Relaxed crystal structures

Sb2(AsO4)(PO4) (P21/m), relaxed in r2SCAN:
{"group": "P2_1/m", "cell": {"a": 10.599, "b": 6.881, "c": 4.822, "beta": 95}, "sites": [["Sb", "2e", 0.835, 0.25, 0.1994], ["As", "2e", 0.0532, 0.25, 0.7202], ["O", "2e", 0.9031, 0.25, 0.8236], ["O", "2e", 0.0195, 0.25, 0.3679], ["O", "4f", 0.1435, 0.0604, 0.8239], ["Sb", "2e", 0.3475, 0.25, 0.2024], ["P", "2e", 0.5538, 0.25, 0.7243], ["O", "2e", 0.4195, 0.25, 0.8352], ["O", "2e", 0.5241, 0.25, 0.4022], ["O", "4f", 0.6298, 0.0703, 0.8177]]}

Sb4(AsO4)3(PO4) (P21/m), relaxed in r2SCAN:
{"group": "P2_1/m", "cell": {"a": 21.451, "b": 6.935, "c": 4.836, "beta": 94.89}, "sites": [["Sb", "2e", 0.9252, 0.25, 0.2024], ["P", "2e", 0.027, 0.25, 0.7238], ["O", "2e", 0.9607, 0.25, 0.8363], ["O", "2e", 0.0121, 0.25, 0.4025], ["O", "4f", 0.0643, 0.0709, 0.8155], ["Sb", "2e", 0.1657, 0.25, 0.1939], ["As", "2e", 0.2734, 0.25, 0.714], ["O", "2e", 0.1993, 0.25, 0.8195], ["O", "2e", 0.2564, 0.25, 0.3626], ["O", "4f", 0.3172, 0.0599, 0.8153], ["Sb", "2e", 0.4193, 0.25, 0.1984], ["As", "2e", 0.5267, 0.25, 0.719], ["O", "2e", 0.4525, 0.25, 0.8239], ["O", "2e", 0.5098, 0.25, 0.3675], ["O", "4f", 0.5706, 0.06, 0.8203], ["Sb", "2e", 0.6727, 0.25, 0.2038], ["As", "2e", 0.7802, 0.25, 0.7246], ["O", "2e", 0.706, 0.25, 0.8294], ["O", "2e", 0.7633, 0.25, 0.3731], ["O", "4f", 0.8244, 0.0606, 0.8263]]}

Sb2(AsO4)(PO4) (P21/m), relaxed in r2SCAN:
{"group": "P2_1/m", "cell": {"a": 5.318, "b": 6.877, "c": 9.672, "beta": 94.97}, "sites": [["Sb", "2e", 0.1754, 0.25, 0.1032], ["Sb", "2e", 0.1949, 0.25, 0.5972], ["As", "2e", 0.605, 0.25, 0.8642], ["P", "2e", 0.6066, 0.25, 0.357], ["O", "2e", 0.3052, 0.25, 0.9139], ["O", "2e", 0.5518, 0.25, 0.6881], ["O", "4f", 0.7796, 0.0594, 0.9184], ["O", "2e", 0.3402, 0.25, 0.4147], ["O", "2e", 0.5375, 0.25, 0.1968], ["O", "4f", 0.7605, 0.0705, 0.402]]}

Sb2(AsO4)(PO4) (Pm), relaxed in r2SCAN:
{"group": "Pm", "cell": {"a": 5.305, "b": 6.888, "c": 4.829, "beta": 95.08}, "sites": [["Sb", "1a", 0.18, 0, 0.2], ["As", "1a", 0.6062, 0, 0.7213], ["O", "1a", 0.3056, 0, 0.8226], ["O", "1a", 0.5461, 0, 0.3691], ["O", "2c", 0.7818, 0.19, 0.8303], ["Sb", "1b", 0.8121, 0.5, 0.7984], ["P", "1b", 0.391, 0.5, 0.2761], ["O", "1b", 0.657, 0.5, 0.161], ["O", "1b", 0.4578, 0.5, 0.5977], ["O", "2c", 0.2361, 0.3205, 0.1876]]}

Sb2(AsO4)(PO4) (P-1), relaxed in r2SCAN:
{"group": "P-1", "cell": {"a": 5.321, "b": 13.754, "c": 4.826, "alpha": 89.9, "beta": 94.83, "gamma": 90.2}, "sites": [["Sb", "2i", 0.1816, 0.1287, 0.193], ["As", "2i", 0.6134, 0.1252, 0.7128], ["O", "2i", 0.3144, 0.1265, 0.818], ["O", "2i", 0.5468, 0.1238, 0.3609], ["O", "2i", 0.788, 0.0297, 0.8193], ["O", "2i", 0.7893, 0.2221, 0.8112], ["Sb", "2i", 0.189, 0.6209, 0.211], ["P", "2i", 0.6009, 0.6252, 0.731], ["O", "2i", 0.3336, 0.6244, 0.8423], ["O", "2i", 0.5409, 0.6262, 0.4092], ["O", "2i", 0.7534, 0.5355, 0.8215], ["O", "2i", 0.755, 0.7139, 0.8261]]}

Sb2(AsO4)(PO4) (P-1), relaxed in r2SCAN:
{"group": "P-1", "cell": {"a": 5.32, "b": 8.379, "c": 8.427, "alpha": 109.77, "beta": 92.57, "gamma": 92.97}, "sites": [["Sb", "2i", 0.188, 0.2193, 0.9755], ["As", "2i", 0.6127, 0.4897, 0.2373], ["O", "2i", 0.3159, 0.5436, 0.2923], ["O", "2i", 0.5463, 0.3187, 0.0573], ["O", "2i", 0.7878, 0.4389, 0.3799], ["O", "2i", 0.7904, 0.6412, 0.1985], ["Sb", "2i", 0.1831, 0.7328, 0.4771], ["P", "2i", 0.6008, 0.9821, 0.7348], ["O", "2i", 0.332, 0.0331, 0.7927], ["O", "2i", 0.5416, 0.8188, 0.5767], ["O", "2i", 0.7592, 0.9422, 0.87], ["O", "2i", 0.7467, 0.1191, 0.6891]]}
